Relaxed structures: F-43m InAs(110) on I-43d Bi4Si3O12(110)

6 cells of InAs(110) on 2 of Bi4Si3O12(110), with [1-1-1] along [001]; the film is strained by −2.9% and −2.9% in the plane and +2.4% along its normal. The learned potential PET-MAD placed the film on the substrate, for up to three pairs of terminations. DFT then relaxed up to 6 Å on each side of the interface, with the rest of the substrate held and the rest of the film rigid, and the same atoms of each slab alone.

The interface (66 As, 40 Bi, 66 In, 120 O and 30 Si atoms), relaxed in r2SCAN+rVV10:
322
Lattice="5.9114 8.3599 0 -11.8227 8.3599 0 0 0 56" pbc="T T F"
O -1.236 4.658 6.597
O -4.192 13.018 6.597
Bi -3.455 4.82 7.312
Bi -6.41 13.18 7.312
O -7.724 11.581 7.556
O 1.143 11.581 7.556
O -0.188 2.297 7.74
O -3.144 10.657 7.74
Si -0.736 3.811 7.871
Si -3.691 12.171 7.871
Bi -8.194 7.048 8.213
Bi 0.673 7.048 8.213
O -7.641 9.061 8.464
O 1.226 9.061 8.464
O -2.216 3.698 8.636
O -5.171 12.058 8.636
O -4.374 8.1 8.711
O 4.493 8.1 8.711
O 0.283 4.697 8.818
Si -8.014 10.589 8.811
Si 0.853 10.589 8.811
O -2.673 13.057 8.818
O -6.477 6.398 9.24
O 2.39 6.398 9.24
O -9.592 10.727 9.248
O -0.724 10.727 9.248
Bi 0.358 1.004 9.259
Bi -2.597 9.363 9.259
O -4.009 5.55 9.393
O -6.965 13.91 9.393
Si -4.938 6.907 9.616
Si 3.929 6.907 9.616
O -9.375 7.369 9.931
O -0.508 7.369 9.931
O -7.22 11.001 10.197
O 1.647 11.001 10.197
Bi 1.614 4.24 10.498
Bi -1.341 12.6 10.498
Bi -2.781 4.132 10.784
Bi -5.736 12.492 10.784
O 0.068 2.558 10.997
O -2.888 10.918 10.997
O -5.048 7.352 11.18
O 3.819 7.352 11.18
Si -9.602 6.8 11.45
Si -0.735 6.8 11.45
O 0.095 5.418 11.689
O -2.313 6.495 11.656
Bi -6.936 9.034 11.716
Bi 1.931 9.034 11.716
O -2.861 13.778 11.689
O -5.269 14.855 11.656
O -2.307 2.07 11.988
O -5.262 10.43 11.988
O -4.351 4.595 12.24
O -7.307 12.955 12.24
Si -0.73 2.074 12.377
Si -3.685 10.434 12.377
O -9.065 7.901 12.529
O -0.198 7.901 12.529
O -0.198 0.612 12.794
O -3.153 8.972 12.794
O 2.121 4.018 13.044
Bi -3.955 6.947 13.005
Bi 4.912 6.947 13.005
O -0.835 12.378 13.044
O -7.96 10.407 13.075
O 0.907 10.407 13.075
Si -5.172 3.658 13.273
Si -8.128 12.017 13.273
O -6.109 8.207 13.589
O 2.758 8.207 13.589
O -0.571 3.067 13.663
O -3.526 11.426 13.663
Bi 0.479 4.916 14.178
Bi -9.866 9.096 14.178
Bi -0.999 9.096 14.178
Bi -2.477 13.275 14.178
O -2.049 7.247 14.692
O -5.004 15.606 14.692
O -4.631 4.027 14.766
O -7.587 12.387 14.766
Si -6.65 7.837 15.083
Si 2.217 7.837 15.083
O -6.482 6.228 15.281
O 2.385 6.228 15.281
O -8.224 8.198 15.311
O 0.643 8.198 15.311
Bi -2.477 2.767 15.351
Bi -5.432 11.127 15.351
O -1.676 4.792 15.561
O -4.631 13.152 15.561
O 1.28 3.721 15.826
O -1.676 12.081 15.826
Si -2.217 6.27 15.988
Si -5.172 14.63 15.988
O -5.786 8.717 16.149
O 3.081 8.717 16.149
O -3.791 6.287 16.414
O -6.746 14.647 16.414
Bi -5.433 4.857 16.625
Bi 3.434 4.857 16.625
O -0.835 2.234 16.695
O -10.219 9.609 16.664
O -1.352 9.609 16.664
O -3.791 10.594 16.695
Si 0.739 2.613 16.893
Si -2.217 10.972 16.893
O -3.526 3.246 17.209
O -6.482 11.606 17.209
O -1.352 6.754 17.283
O -4.308 15.114 17.283
Bi -8.826 8.36 17.798
Bi -4.392 8.36 17.798
Bi 0.041 8.36 17.798
Bi 4.475 8.36 17.798
O -5.786 6.754 18.312
O 3.081 6.754 18.312
O 0.907 3.246 18.386
O -2.049 11.606 18.386
Si -3.695 2.612 18.703
Si -6.65 10.972 18.703
O -5.786 9.609 18.931
O 3.081 9.609 18.931
O -8.224 10.594 18.901
O 0.643 10.594 18.901
Bi -0.999 4.857 18.971
Bi -3.955 13.217 18.971
O -8.224 6.287 19.181
O 0.643 6.288 19.181
O -10.248 8.7 19.445
O -1.283 8.689 19.481
Si -6.656 6.276 19.632
Si 2.203 6.281 19.587
O -3.135 3.758 19.707
O -6.147 12.101 19.757
O -6.114 4.807 20.088
O 2.76 4.828 20.052
Bi -0.994 11.108 20.247
O -5.131 14.538 20.175
O -3.716 8.202 20.276
Bi -9.828 11.104 20.255
O -1.98 6.21 20.399
O 5.08 8.168 20.408
Si -5.155 16.128 20.506
Si -2.157 7.825 20.567
O -3.181 12.239 20.724
O -0.065 4.152 20.871
O 2.269 7.341 20.862
O -6.525 7.251 20.983
Bi -3.925 4.776 21.437
Bi -6.969 13.282 21.354
Bi -5.266 9.236 21.495
Bi 3.515 9.204 21.519
O 1.033 11.262 21.913
O -7.934 11.367 21.855
O -10.413 7.944 21.982
O -1.587 8.302 22.032
Si -0.678 3.571 22.247
O -0.248 1.987 22.335
O -2.309 3.493 22.317
Si -3.625 12.227 22.285
O -5.24 12.493 22.441
Bi 0.822 6.944 22.493
O -3.519 10.648 22.756
Bi -7.596 6.842 22.973
O -4.285 8.024 22.99
O 1.352 8.943 23.062
O -7.006 9.203 23.064
O -2.748 13.275 23.122
O 4.168 8.229 23.337
Si -7.958 10.524 23.282
O 2.515 6.118 23.359
Si 0.823 10.498 23.361
O -0.309 4.455 23.559
O -3.154 5.713 23.608
O -0.755 10.587 23.645
O -5.796 6.018 23.68
Bi -11.188 8.909 23.677
O -9.465 10.11 23.653
Bi -2.327 9.222 23.846
Si -4.382 6.76 24.022
O -6.738 14.36 24.043
Si 3.692 6.884 24.197
O -7.441 11.509 24.463
O 1.664 11.176 24.594
Bi -2.142 4.209 24.736
Bi -5.765 12.639 24.771
O -3.975 7.245 25.48
O 3.214 7.187 25.691
In 0.752 11.301 26.636
As -6.589 5.125 26.736
As -0.381 8.98 26.671
As -0.358 0.9 26.808
As -0.214 5.21 26.821
As -6.38 9.353 26.85
In 1.553 7.232 26.935
In -5.012 7.152 27.282
In 0.994 3.009 27.433
As -6.116 13.402 27.391
In -4.87 15.645 27.695
In -4.857 11.143 27.87
As -3.327 3.002 28.887
In -1.657 5.029 29.076
In -1.417 9.024 29.089
In 4.213 9.34 29.148
As -3.198 7.12 29.197
In -7.478 9.288 29.226
In -1.482 13.34 29.183
As 2.708 7.22 29.289
As -8.918 7.128 29.425
As -9.108 11.321 29.363
As -2.901 11.172 29.469
In -7.683 13.47 29.472
In 1.437 11.309 31.327
As -0.272 0.878 31.394
As -0.283 5.049 31.376
In -4.524 7.112 31.441
As -0.176 9.244 31.424
In 1.254 2.969 31.535
As -6.062 5.021 31.456
In 1.289 7.129 31.493
As -6.096 9.198 31.46
In -4.543 11.257 31.507
As -6.052 13.383 31.501
In -4.598 15.539 31.509
As -3.135 2.951 33.655
In -1.6 5.041 33.655
As -9.047 7.131 33.655
As -3.135 7.131 33.655
As 2.776 7.131 33.655
In -7.512 9.221 33.655
In -1.6 9.221 33.655
In 4.311 9.221 33.655
As -9.047 11.311 33.655
As -3.135 11.311 33.655
In -7.512 13.401 33.655
In -1.6 13.401 33.655
As -0.18 0.861 35.859
In 1.355 2.951 35.859
As -6.091 5.041 35.859
As -0.18 5.041 35.859
In -4.556 7.131 35.859
In 1.355 7.131 35.859
As -6.091 9.221 35.859
As -0.18 9.221 35.859
In -4.556 11.311 35.859
In 1.355 11.311 35.859
As -6.091 13.401 35.859
In -4.556 15.491 35.859
As -3.135 2.951 38.063
In -1.6 5.041 38.063
As -9.047 7.131 38.063
As -3.135 7.131 38.063
As 2.776 7.131 38.063
In -7.512 9.221 38.063
In -1.6 9.221 38.063
In 4.311 9.221 38.063
As -9.047 11.311 38.063
As -3.135 11.311 38.063
In -7.512 13.401 38.063
In -1.6 13.401 38.063
As -0.18 0.861 40.267
In 1.355 2.951 40.267
As -6.091 5.041 40.267
As -0.18 5.041 40.267
In -4.556 7.131 40.267
In 1.355 7.131 40.267
As -6.091 9.221 40.267
As -0.18 9.221 40.267
In -4.556 11.311 40.267
In 1.355 11.311 40.267
As -6.091 13.401 40.267
In -4.556 15.491 40.267
As -3.135 2.951 42.471
In -1.6 5.041 42.471
As -9.047 7.131 42.471
As -3.135 7.131 42.471
As 2.776 7.131 42.471
In -7.512 9.221 42.471
In -1.6 9.221 42.471
In 4.311 9.221 42.471
As -9.047 11.311 42.471
As -3.135 11.311 42.471
In -7.512 13.401 42.471
In -1.6 13.401 42.471
In 1.33 2.948 44.635
In -4.582 7.128 44.635
In 1.33 7.128 44.635
In -4.582 11.308 44.635
In 1.33 11.307 44.635
In -4.582 15.487 44.635
As -0.213 0.857 44.699
As -6.125 5.037 44.699
As -0.213 5.037 44.699
As -6.125 9.217 44.699
As -0.213 9.217 44.699
As -6.125 13.397 44.699
As -3.129 2.944 46.828
As -9.04 7.124 46.828
As -3.129 7.124 46.828
As 2.782 7.124 46.828
As -9.04 11.304 46.828
As -3.129 11.304 46.828
In -1.587 5.034 46.966
In -7.499 9.214 46.966
In -1.587 9.214 46.966
In 4.324 9.214 46.966
In -7.499 13.394 46.966
In -1.587 13.394 46.966
In 0.905 2.944 48.603
In -5.007 7.124 48.603
In 0.905 7.124 48.603
In -5.007 11.304 48.603
In 0.905 11.304 48.603
In -5.007 15.484 48.603
As -0.417 0.855 49.354
As -6.328 5.035 49.354
As -0.417 5.035 49.354
As -6.328 9.215 49.354
As -0.417 9.215 49.354
As -6.328 13.395 49.354

The strained slab of F-43m InAs(110) alone (66 As and 66 In atoms), relaxed in r2SCAN+rVV10:
132
Lattice="5.9114 8.3599 0 -11.8227 8.3599 0 0 0 35.84" pbc="T T F"
As -0.305 0.761 6.618
As -6.216 4.94 6.618
As -0.305 4.941 6.618
As -6.216 9.12 6.618
As -0.305 9.121 6.618
As -6.216 13.301 6.618
In 1.012 2.852 7.373
In -4.899 7.031 7.373
In 1.012 7.032 7.373
In -4.899 11.211 7.373
In 1.012 11.211 7.373
In -4.899 15.391 7.373
In -1.478 4.94 8.998
In -7.389 9.12 8.998
In -1.478 9.12 8.998
In 4.434 9.12 8.998
In -7.389 13.3 8.997
In -1.478 13.3 8.998
As -3.026 2.85 9.16
As -8.937 7.029 9.16
As -3.026 7.029 9.16
As 2.885 7.03 9.16
As -8.937 11.21 9.16
As -3.026 11.209 9.16
As -0.114 0.761 11.277
In 1.432 2.851 11.348
As -6.026 4.941 11.277
As -0.114 4.941 11.277
In -4.48 7.031 11.348
In 1.432 7.031 11.349
As -6.026 9.121 11.277
As -0.114 9.121 11.277
In -4.48 11.211 11.349
In 1.432 11.211 11.349
As -6.026 13.301 11.277
In -4.48 15.391 11.348
As -3.029 2.851 13.514
In -1.494 4.942 13.514
As -8.941 7.031 13.514
As -3.029 7.031 13.514
As 2.882 7.031 13.514
In -7.406 9.121 13.514
In -1.494 9.121 13.514
In 4.417 9.122 13.514
As -8.941 11.211 13.514
As -3.029 11.211 13.514
In -7.406 13.302 13.514
In -1.494 13.302 13.514
As -0.073 0.761 15.717
In 1.461 2.852 15.718
As -5.985 4.941 15.717
As -0.073 4.941 15.717
In -4.45 7.032 15.718
In 1.461 7.032 15.718
As -5.985 9.121 15.717
As -0.073 9.121 15.717
In -4.45 11.211 15.718
In 1.461 11.211 15.718
As -5.985 13.301 15.717
In -4.45 15.392 15.718
As -3.029 2.851 17.921
In -1.494 4.942 17.922
As -8.941 7.031 17.921
As -3.029 7.031 17.921
As 2.882 7.031 17.921
In -7.406 9.121 17.922
In -1.494 9.121 17.922
In 4.417 9.122 17.922
As -8.941 11.211 17.921
As -3.029 11.211 17.921
In -7.406 13.302 17.922
In -1.494 13.302 17.922
As -0.073 0.761 20.125
In 1.461 2.852 20.126
As -5.985 4.941 20.125
As -0.073 4.941 20.125
In -4.45 7.032 20.126
In 1.461 7.032 20.126
As -5.985 9.121 20.125
As -0.073 9.121 20.125
In -4.45 11.211 20.126
In 1.461 11.211 20.126
As -5.985 13.301 20.125
In -4.45 15.392 20.126
As -3.029 2.851 22.329
In -1.494 4.942 22.329
As -8.941 7.031 22.329
As -3.029 7.031 22.329
As 2.882 7.031 22.329
In -7.406 9.121 22.329
In -1.494 9.121 22.329
In 4.417 9.122 22.329
As -8.941 11.211 22.329
As -3.029 11.211 22.329
In -7.406 13.302 22.329
In -1.494 13.302 22.329
In 1.436 2.848 24.494
In -4.475 7.028 24.494
In 1.436 7.028 24.494
In -4.475 11.208 24.494
In 1.436 11.208 24.494
In -4.475 15.388 24.494
As -0.107 0.758 24.557
As -6.018 4.938 24.557
As -0.107 4.938 24.557
As -6.018 9.118 24.557
As -0.107 9.118 24.557
As -6.018 13.298 24.557
As -3.023 2.844 26.687
As -8.934 7.024 26.687
As -3.023 7.024 26.687
As 2.888 7.024 26.687
As -8.934 11.204 26.687
As -3.023 11.204 26.687
In -1.481 4.935 26.825
In -7.392 9.115 26.825
In -1.481 9.115 26.825
In 4.43 9.115 26.825
In -7.392 13.294 26.825
In -1.481 13.294 26.825
In 1.011 2.845 28.462
In -4.901 7.025 28.462
In 1.011 7.025 28.462
In -4.901 11.205 28.462
In 1.011 11.205 28.462
In -4.901 15.385 28.462
As -0.311 0.755 29.213
As -6.222 4.935 29.213
As -0.311 4.935 29.213
As -6.222 9.115 29.213
As -0.311 9.115 29.213
As -6.222 13.295 29.213
